Relaxed surfaces of SrCaNd2Co4 (P3m1)

Miller indices refer to the conventional cell with roughly a = 4.0 Å, c = 15.1 Å. A slab's termination, or an adsorbate's site, needn't be the most stable one. Unless it was free, the lattice is the bulk crystal's, which may come from another functional.

A (0001) slab (1 Ca, 4 Co, 2 Nd and 1 Sr atoms, net moment 0.1 μB), relaxed in r2SCAN with the first 4 atoms held:
8
Lattice="3.9798 0 0 -1.9899 3.4466 0 0 0 27.11" pbc="T T F"
Nd 0 2.298 11.791
Co 1.99 1.149 13.93
Co 0 0 13.956
Nd 0 2.298 15.8
Ca 0 2.298 7.825
Co 0 0 9.715
Co 1.99 1.149 9.722
Sr 0 0 19.203

A (0001) slab (1 Ca, 4 Co, 2 Nd and 1 Sr atoms, net moment 0.4 μB), relaxed in r2SCAN with the first 4 atoms held:
8
Lattice="3.9798 0 0 -1.9899 3.4466 0 0 0 27.0729" pbc="T T F"
Ca 0 2.298 11.272
Co 0 0 13.237
Co 1.99 1.149 13.252
Nd 0 2.298 15.304
Sr 0 0 7.771
Co 0 0 17.477
Co 1.99 1.149 17.468
Nd 0 2.298 19.253
